Relaxed structures: Fd-3m La2Hf2O7(110) on P31c Si3N4(10-10)

1 cell of La2Hf2O7(110) on 2 of Si3N4(10-10), with [1-10] along [1-210]; the film is strained by +4.6% and +2.0% in the plane and −2.1% along its normal. The learned potential PET-MAD placed the film on the substrate, for up to three pairs of terminations. DFT then relaxed up to 6 Å on each side of the interface, with the rest of the substrate held and the rest of the film rigid, and the same atoms of each slab alone.

The interface (20 Hf, 20 La, 96 N, 70 O and 72 Si atoms), relaxed in r2SCAN+rVV10:
278
Lattice="0 7.7442 0 -11.2272 0 0 0 0 53.76" pbc="T T F"
Si -5.657 0.753 7.223
Si -0.044 0.753 7.223
N -9.63 1.053 7.364
N -4.016 1.053 7.364
N -9.039 3.832 7.499
N -3.425 3.832 7.499
N -6.952 1.631 7.695
N -1.338 1.631 7.695
N -11.148 6.882 7.714
N -5.534 6.882 7.714
Si -8.588 2.337 7.846
Si -2.974 2.337 7.846
N -8.276 6.314 8.071
N -2.663 6.314 8.071
Si -9.547 7.311 8.325
Si -3.933 7.311 8.325
Si -8.569 4.718 8.814
Si -2.955 4.718 8.814
Si -6.773 6.425 8.834
Si -1.159 6.425 8.834
Si -6.821 1.581 9.513
Si -1.208 1.581 9.513
N -6.881 4.861 9.51
N -1.267 4.861 9.51
N -8.334 2.305 9.664
N -2.721 2.305 9.664
N -11.06 2.429 10.001
N -5.447 2.429 10.001
N -9.642 7.73 9.994
N -6.766 7.704 10.008
N -4.028 7.73 9.994
N -1.152 7.704 10.008
N -9.76 4.974 10.128
N -4.146 4.974 10.128
Si -5.645 4.106 10.439
Si -0.031 4.106 10.439
Si -9.627 1.611 10.526
Si -4.014 1.611 10.526
Si -9.611 6.413 11.078
Si -3.997 6.413 11.078
Si -6.785 7.4 11.681
Si -1.172 7.4 11.681
N -11.004 6.506 12.099
N -8.209 6.502 12.076
N -5.39 6.506 12.099
N -2.595 6.502 12.076
N -9.697 1.687 12.247
N -4.083 1.687 12.247
N -5.929 3.872 12.171
N -0.316 3.872 12.171
N -6.89 1.158 12.552
N -1.277 1.158 12.552
Si -5.615 2.301 12.822
Si -0.001 2.301 12.822
Si -5.615 5.221 13.206
Si -0.001 5.221 13.206
Si -8.422 1.349 13.372
Si -2.808 1.349 13.372
Si -8.422 6.173 13.756
Si -2.808 6.173 13.756
N -9.697 5.03 14.027
N -4.083 5.03 14.027
N -6.89 5.559 14.332
N -1.277 5.559 14.332
N -8.736 0 14.407
N -3.123 0 14.407
N -8.203 2.628 14.53
N -2.589 2.628 14.53
N -11.009 2.664 14.509
N -5.396 2.664 14.509
Si -9.587 3.558 14.943
Si -3.973 3.558 14.943
Si -6.78 2.557 15.521
Si -1.166 2.557 15.521
Si -8.422 0.222 16.093
Si -2.808 0.222 16.093
Si -6.78 5.501 16.064
Si -1.166 5.501 16.064
N -6.89 1.028 16.337
N -1.277 1.028 16.337
N -9.584 3.872 16.643
N -6.777 3.872 16.643
N -3.97 3.872 16.643
N -1.163 3.872 16.643
N -8.203 6.324 16.622
N -2.589 6.324 16.622
N -11.009 6.324 16.664
N -5.396 6.324 16.664
N -9.697 1.028 16.948
N -4.083 1.028 16.948
Si -5.615 0.222 17.192
Si -0.001 0.222 17.192
Si -9.587 5.501 17.221
Si -3.973 5.501 17.221
Si -9.587 2.557 17.764
Si -3.973 2.557 17.764
Si -6.78 3.558 18.342
Si -1.166 3.558 18.342
N -11.009 2.628 18.756
N -5.396 2.628 18.756
N -8.203 2.664 18.776
N -2.589 2.664 18.776
N -5.929 0 18.878
N -0.316 0 18.878
N -9.697 5.559 18.953
N -4.083 5.559 18.953
N -6.89 5.03 19.259
N -1.277 5.03 19.259
Si -5.615 6.173 19.529
Si -0.001 6.173 19.529
Si -5.615 1.349 19.913
Si -0.001 1.349 19.913
Si -8.422 5.221 20.079
Si -2.808 5.221 20.079
Si -8.422 2.301 20.463
Si -2.808 2.301 20.463
N -9.697 1.158 20.733
N -4.083 1.158 20.733
N -1.272 1.702 21.02
N -6.861 1.72 21.056
N -8.713 3.884 21.14
N -3.097 3.881 21.159
N -11.016 6.508 21.208
N -8.185 6.498 21.207
N -5.404 6.512 21.219
N -2.587 6.516 21.19
Si -9.581 7.395 21.599
Si -3.984 7.412 21.634
Si -1.196 6.432 22.199
Si -6.789 6.423 22.252
Si -1.22 1.627 22.722
Si -6.769 1.627 22.798
Si -8.402 4.121 22.849
Si -2.856 4.105 22.888
N -6.928 4.979 23.215
N -1.341 4.991 23.165
N -1.188 0.011 23.29
N -2.613 2.437 23.342
N -8.211 2.458 23.281
N -9.582 7.714 23.266
N -6.844 7.743 23.332
N -3.935 7.706 23.307
N -11.104 2.356 23.49
N -5.494 2.29 23.721
N -9.665 4.912 23.742
Si -9.561 1.592 23.757
N -4.061 4.87 23.842
Si -3.967 1.559 23.924
Si -0.085 4.726 24.346
Si -9.541 6.474 24.458
Si -3.959 6.455 24.513
Si -5.741 4.707 24.559
Si -6.789 7.351 25.036
Si -1.158 7.359 24.956
Si -0.154 2.282 25.205
N -11.094 6.311 25.242
N -5.489 6.334 25.252
N -9.768 1.63 25.489
Si -5.759 2.26 25.554
N -8.371 6.862 25.619
N -2.673 6.871 25.593
N -4.101 1.54 25.683
N -0.419 3.812 25.735
N -6.144 3.802 25.903
N -6.912 1.053 26.019
N -1.146 1.085 25.988
Si -8.594 0.714 26.34
Si -2.873 0.649 26.455
La -0.009 5.268 27.707
O -9.289 0.621 27.816
Hf -11.101 1.931 27.909
O -2.799 0.405 28.027
O -9.877 3.382 28.187
O -1.342 3.291 28.265
O -0.232 1.12 29.633
La -8.001 3.881 29.609
O -9.667 5.753 29.601
O -1.635 5.77 29.58
O -6.565 5.744 29.708
O -6.941 1.849 29.818
La -8.047 7.547 29.787
Hf -2.383 3.773 29.92
Hf -2.392 7.74 29.968
O -3.07 1.902 30.294
O -4.051 4.242 30.983
O -4.002 7.235 31.041
La -5.292 1.879 31.342
O -1.043 3.565 31.319
Hf -5.464 5.707 31.436
La -10.926 5.727 31.529
Hf -11.026 1.745 31.597
O -1.191 7.717 31.622
O -9.543 3.206 31.726
O -9.57 0.299 31.804
O -6.755 4.116 31.912
O -6.748 7.291 31.944
O -9.098 5.658 33.31
O -4.013 1.786 33.405
O -0.679 1.873 33.378
Hf -8.207 3.696 33.358
O -4.534 5.681 33.358
Hf -8.189 7.624 33.405
O -7.417 1.795 33.478
La -2.588 3.691 33.49
O -1.258 5.592 33.473
La -2.714 7.494 33.468
O -9.65 0.208 34.906
O -9.645 3.358 34.908
O -6.829 4.084 34.906
O -6.825 7.232 34.91
Hf -11.043 1.786 35.245
La -5.43 1.786 35.244
La -11.043 5.658 35.243
Hf -5.432 5.656 35.246
O -1.215 0.21 35.581
O -1.212 3.361 35.582
O -4.036 4.082 35.585
O -4.034 7.231 35.582
O -10.145 1.784 37.103
O -6.857 1.786 37.102
O -3.496 1.786 37.101
La -8.237 3.721 37.101
Hf -2.622 3.723 37.103
O -9.617 5.657 37.102
O -6.33 5.653 37.103
O -1.752 5.659 37.106
La -8.237 7.594 37.102
Hf -2.624 7.595 37.101
O -1.215 0.212 38.62
O -1.212 3.36 38.624
O -4.037 4.08 38.621
O -4.031 7.23 38.623
Hf -11.046 1.784 38.961
La -5.43 1.786 38.957
La -11.043 5.658 38.959
Hf -5.429 5.658 38.959
O -9.649 0.21 39.3
O -9.647 3.359 39.296
O -6.829 4.082 39.295
O -6.826 7.234 39.296
O -7.366 1.787 40.821
O -4.004 1.785 40.816
O -0.716 1.781 40.817
Hf -8.237 3.723 40.815
La -2.624 3.722 40.816
O -9.11 5.658 40.815
O -4.532 5.656 40.817
O -1.244 5.658 40.816
Hf -8.235 7.595 40.817
La -2.623 7.593 40.816
O -9.673 0.19 42.297
O -9.672 3.38 42.304
O -6.829 4.1 42.302
O -6.854 7.211 42.326
La -10.885 5.645 42.549
Hf -10.947 1.785 42.576
Hf -5.531 5.649 42.829
O -1.168 0.179 42.936
La -5.394 1.818 42.906
O -1.16 3.402 42.936
O -4.069 4.118 43.214
O -4.073 7.199 43.204
O -10.144 1.768 44.439
O -3.299 1.792 44.429
Hf -2.404 3.643 44.435
Hf -2.438 7.681 44.41
O -7.035 1.785 44.455
O -9.844 5.682 44.549
La -8.271 3.734 44.642
O -6.686 5.66 44.559
La -8.216 7.557 44.555
O -1.865 5.665 44.694
O -1.2 0.251 45.99
O -1.191 3.215 45.976
Hf -10.874 1.82 46.222
La -11.202 5.893 46.326
O -9.819 0.035 46.563
O -9.678 3.405 46.56

The strained slab of Fd-3m La2Hf2O7(110) alone (20 Hf, 20 La and 70 O atoms), relaxed in r2SCAN+rVV10:
110
Lattice="0 7.7442 0 -11.2272 0 0 0 0 32" pbc="T T F"
O -9.831 0.036 6.546
O -9.742 3.412 6.557
La -11.197 5.82 6.779
Hf -10.902 1.792 6.878
O -1.228 0.235 7.089
O -1.215 3.216 7.109
La -8.314 3.705 8.489
O -6.772 5.64 8.533
O -1.776 5.643 8.461
O -7.038 1.768 8.596
O -9.843 5.66 8.57
La -8.275 7.559 8.56
O -10.193 1.755 8.665
O -3.252 1.775 8.708
Hf -2.367 3.631 8.691
Hf -2.408 7.651 8.699
O -4.062 4.122 9.843
O -4.117 7.159 9.759
La -5.337 1.762 10.091
O -1.155 0.152 10.181
O -1.139 3.397 10.193
Hf -5.559 5.641 10.195
Hf -10.936 1.77 10.563
La -10.918 5.62 10.564
O -9.626 0.199 10.793
O -9.634 3.346 10.791
O -6.792 4.045 10.772
O -6.807 7.237 10.766
O -4.038 1.801 12.211
O -4.588 5.623 12.203
O -0.726 1.72 12.304
Hf -8.163 3.696 12.279
La -2.822 3.855 12.269
O -9.102 5.643 12.28
O -1.302 5.679 12.316
Hf -8.171 7.595 12.29
O -7.428 1.772 12.371
La -2.595 7.669 12.363
O -9.638 0.2 13.797
O -9.633 3.351 13.799
O -6.817 4.077 13.796
O -6.813 7.225 13.8
Hf -11.031 1.779 14.135
La -5.418 1.779 14.135
Hf -5.42 5.649 14.137
La -11.031 5.651 14.133
O -1.203 0.203 14.471
O -1.2 3.354 14.472
O -4.024 4.075 14.476
O -4.021 7.224 14.472
O -10.133 1.777 15.993
O -6.845 1.779 15.992
O -3.484 1.778 15.991
La -8.225 3.714 15.992
Hf -2.61 3.715 15.993
O -9.605 5.65 15.992
O -6.318 5.646 15.993
O -1.74 5.652 15.997
La -8.225 7.587 15.992
Hf -2.612 7.588 15.991
O -1.203 0.205 17.511
O -1.2 3.353 17.515
O -4.024 4.072 17.511
O -4.019 7.223 17.513
La -5.418 1.779 17.848
La -11.031 5.651 17.849
Hf -5.417 5.651 17.85
Hf -11.034 1.777 17.851
O -9.637 0.203 18.19
O -9.635 3.352 18.187
O -6.817 4.075 18.186
O -6.814 7.226 18.187
O -7.354 1.78 19.711
O -3.992 1.778 19.707
O -0.704 1.774 19.708
Hf -8.225 3.716 19.706
La -2.612 3.715 19.707
O -4.52 5.649 19.708
O -9.098 5.651 19.706
O -1.232 5.651 19.707
Hf -8.223 7.588 19.708
La -2.611 7.586 19.706
O -9.661 0.183 21.188
O -9.66 3.373 21.195
O -6.817 4.093 21.192
O -6.842 7.204 21.216
La -10.873 5.638 21.44
Hf -10.935 1.778 21.466
Hf -5.519 5.642 21.719
O -1.156 0.172 21.826
La -5.382 1.811 21.796
O -1.148 3.395 21.827
O -4.057 4.111 22.104
O -4.061 7.191 22.094
O -10.132 1.761 23.329
O -7.023 1.778 23.346
O -3.287 1.785 23.32
Hf -2.392 3.636 23.325
Hf -2.426 7.674 23.3
O -9.832 5.675 23.44
O -6.675 5.653 23.45
La -8.204 7.55 23.445
La -8.259 3.727 23.532
O -1.853 5.657 23.585
O -1.188 0.244 24.881
O -1.179 3.208 24.866
Hf -10.862 1.813 25.113
La -11.19 5.886 25.216
O -9.807 0.028 25.454
O -9.666 3.398 25.45

The interface (20 Hf, 20 La, 96 N, 70 O and 72 Si atoms), relaxed in r2SCAN+rVV10:
278
Lattice="0 7.7442 0 -11.2272 0 0 0 0 53.76" pbc="T T F"
N -10.384 6.242 6.76
N -4.771 6.242 6.76
N -9.709 1.291 6.943
N -4.096 1.291 6.943
N -8.443 3.973 7.341
N -2.829 3.973 7.341
Si -10.549 0.008 7.451
Si -4.936 0.008 7.451
Si -9.388 5.329 7.643
Si -3.775 5.329 7.643
Si -9.474 2.566 7.952
Si -3.86 2.566 7.952
Si -7.068 3.574 8.61
Si -1.454 3.574 8.61
N -11.09 2.799 8.848
N -5.476 2.799 8.848
N -5.782 0 8.993
N -0.168 0 8.993
N -8.212 2.407 9.15
N -2.599 2.407 9.15
N -9.683 5.553 9.316
N -4.07 5.553 9.316
N -6.954 5.07 9.515
N -1.34 5.07 9.515
Si -5.631 6.179 9.77
Si -0.017 6.179 9.77
Si -5.647 1.431 10.038
Si -0.034 1.431 10.038
Si -8.431 5.232 10.433
Si -2.817 5.232 10.433
Si -8.442 2.238 10.8
Si -2.828 2.238 10.8
N -9.784 1.181 11.012
N -4.171 1.181 11.012
N -6.88 1.651 11.299
N -1.266 1.651 11.299
N -8.733 3.848 11.404
N -3.12 3.848 11.404
N -11.046 6.541 11.458
N -5.433 6.541 11.458
N -8.233 6.516 11.553
N -2.62 6.516 11.553
Si -9.64 7.454 11.914
Si -4.027 7.454 11.914
Si -6.78 6.429 12.5
Si -1.166 6.429 12.5
Si -6.78 1.629 13.043
Si -1.166 1.629 13.043
Si -8.422 4.094 13.072
Si -2.808 4.094 13.072
N -6.89 4.9 13.316
N -1.277 4.9 13.316
N -9.584 0 13.621
N -6.777 0 13.621
N -3.97 0 13.621
N -1.163 0 13.621
N -11.009 2.452 13.642
N -8.203 2.452 13.6
N -5.396 2.452 13.642
N -2.589 2.452 13.6
N -9.697 4.9 13.926
N -4.083 4.9 13.926
Si -9.587 1.629 14.199
Si -3.973 1.629 14.199
Si -5.615 4.094 14.171
Si -0.001 4.094 14.171
Si -9.587 6.429 14.742
Si -3.973 6.429 14.742
Si -6.78 7.431 15.321
Si -1.166 7.431 15.321
N -11.009 6.5 15.734
N -5.396 6.5 15.734
N -8.203 6.536 15.755
N -2.589 6.536 15.755
N -9.697 1.687 15.932
N -4.083 1.687 15.932
N -5.929 3.872 15.857
N -0.316 3.872 15.857
N -6.89 1.158 16.237
N -1.277 1.158 16.237
Si -5.615 2.301 16.508
Si -0.001 2.301 16.508
Si -5.615 5.221 16.892
Si -0.001 5.221 16.892
Si -8.422 1.349 17.057
Si -2.808 1.349 17.057
Si -8.422 6.173 17.441
Si -2.808 6.173 17.441
N -9.697 5.03 17.712
N -4.083 5.03 17.712
N -6.89 5.559 18.017
N -1.277 5.559 18.017
N -8.736 0 18.092
N -3.123 0 18.092
N -8.203 2.628 18.215
N -2.589 2.628 18.215
N -11.009 2.664 18.194
N -5.396 2.664 18.194
Si -9.587 3.558 18.628
Si -3.973 3.558 18.628
Si -6.78 2.557 19.206
Si -1.166 2.557 19.206
Si -6.78 5.501 19.75
Si -1.166 5.501 19.75
Si -8.422 0.222 19.778
Si -2.808 0.222 19.778
N -6.89 1.028 20.023
N -1.277 1.028 20.023
N -9.584 3.872 20.328
N -6.777 3.872 20.328
N -3.97 3.872 20.328
N -1.163 3.872 20.328
N -11.009 6.324 20.349
N -8.203 6.324 20.307
N -5.396 6.324 20.349
N -2.589 6.324 20.307
N -9.697 1.028 20.633
N -4.083 1.028 20.633
Si -5.615 0.222 20.877
Si -0.001 0.222 20.877
Si -9.587 5.501 20.906
Si -3.973 5.501 20.906
Si -9.605 2.563 21.427
Si -4 2.561 21.465
Si -1.21 3.551 22.004
Si -6.803 3.609 22.052
N -11.038 2.626 22.404
N -8.241 2.704 22.454
N -5.432 2.651 22.46
N -2.622 2.671 22.488
N -0.316 7.717 22.546
N -5.9 0.013 22.587
N -9.678 5.553 22.617
N -4.073 5.522 22.678
N -1.309 5.042 22.818
N -6.909 5.079 23.017
Si -0.02 6.106 23.126
Si -5.58 6.188 23.276
Si -0.044 1.344 23.521
Si -5.622 1.372 23.633
Si -8.46 5.324 23.828
Si -2.732 5.261 23.807
Si -8.507 2.334 24.106
Si -2.787 2.367 24.194
N -9.774 1.174 24.413
N -4.106 1.266 24.485
N -6.977 1.738 24.717
N -1.264 1.658 24.684
N -8.729 3.919 24.835
N -11.004 6.215 24.793
N -2.474 6.645 24.802
N -2.763 3.919 24.933
N -5.377 6.588 24.96
N -8.33 6.602 25.061
Si -9.896 7.412 25.321
Si -3.885 7.481 25.342
Si -1.081 6.471 25.917
Si -6.803 6.507 25.997
Si -0.8 1.558 26.327
Si -7.318 1.435 26.376
Si -7.996 3.937 26.376
N -11.216 0.089 26.592
Si -2.3 4.017 26.673
N -6.844 5.015 26.841
O -3.614 7.737 26.898
N -6.788 0.073 27.061
N -8.285 2.504 27.145
N -1.505 5.445 27.155
N -1.437 2.648 27.335
O -3.782 3.815 27.325
Hf -5.154 4.598 28.423
La -4.915 0.86 28.541
O -6.061 2.934 28.8
O -5.602 6.412 29.124
La -1.419 6.685 29.513
O -3.929 4.429 30.048
O -3.109 0.696 30.09
O -0.082 0.739 30.086
O -8.001 4.711 30.143
La -1.636 2.671 30.157
O -6.759 0.803 30.275
O -0.58 4.728 30.277
Hf -7.377 2.77 30.37
Hf -7.192 6.565 30.425
O -8.96 2.418 31.562
O -8.848 6.947 31.587
O -6.047 3.099 31.75
Hf -10.291 0.761 31.899
La -10.185 4.732 31.858
O -5.966 6.253 31.902
Hf -4.458 4.563 32.029
La -4.301 0.566 32.113
O -0.405 2.315 32.319
O -3.147 3.021 32.343
O -3.2 6.135 32.414
O -0.301 6.942 32.41
O -9.315 0.746 33.823
O -8.751 4.682 33.846
O -2.607 0.732 33.858
O -5.953 0.799 33.867
Hf -1.726 2.696 33.884
La -7.291 2.785 33.935
O -5.397 4.517 33.875
O -0.884 4.608 33.891
Hf -1.702 6.519 33.856
La -7.484 6.697 33.934
O -0.333 2.329 35.39
O -3.158 3.049 35.387
O -3.153 6.199 35.389
O -0.336 6.925 35.386
Hf -10.167 0.753 35.727
La -4.551 0.755 35.723
La -10.165 4.627 35.725
Hf -4.551 4.627 35.725
O -8.768 2.328 36.062
O -5.95 3.051 36.061
O -5.947 6.202 36.062
O -8.771 6.923 36.066
O -11.065 0.75 37.583
O -6.487 0.756 37.587
O -3.125 0.754 37.582
Hf -7.359 2.692 37.581
La -1.745 2.691 37.582
O -8.231 4.627 37.581
O -3.653 4.625 37.584
O -0.365 4.627 37.582
Hf -7.357 6.564 37.583
La -1.745 6.562 37.582
O -8.766 2.327 39.103
O -5.95 3.053 39.101
O -5.947 6.201 39.105
O -8.771 6.921 39.101
Hf -10.164 0.755 39.44
La -4.551 0.755 39.44
La -10.165 4.627 39.438
Hf -4.553 4.625 39.441
O -0.333 2.33 39.777
O -3.157 3.051 39.78
O -3.155 6.2 39.777
O -0.337 6.923 39.776
O -9.267 0.753 41.298
O -5.979 0.755 41.297
O -2.618 0.754 41.296
La -7.359 2.69 41.296
Hf -1.743 2.691 41.298
O -8.739 4.626 41.297
O -5.451 4.622 41.298
O -0.874 4.628 41.301
La -7.359 6.563 41.297
Hf -1.745 6.564 41.296
O -0.362 2.308 42.806
O -3.18 3.031 42.778
O -3.18 6.221 42.785
O -0.336 6.941 42.782
La -4.393 0.742 43.03
Hf -4.455 4.626 43.056
Hf -10.266 0.746 43.309
O -5.903 3.02 43.416
La -10.129 4.659 43.386
O -5.895 6.243 43.417
O -8.808 2.296 43.684
O -8.804 6.959 43.694
Hf -7.173 2.778 44.89
O -8.034 4.633 44.91
O -3.652 4.609 44.92
O -0.542 4.626 44.936
Hf -7.139 6.484 44.915
O -3.352 0.779 45.03
O -0.194 0.756 45.04
La -1.723 2.654 45.036
La -1.779 6.575 45.122
O -6.6 0.761 45.175
O -5.935 3.092 46.471
O -5.926 6.056 46.456
Hf -4.381 4.661 46.703
La -4.71 0.989 46.806
O -3.327 2.876 47.044
O -3.186 6.246 47.04
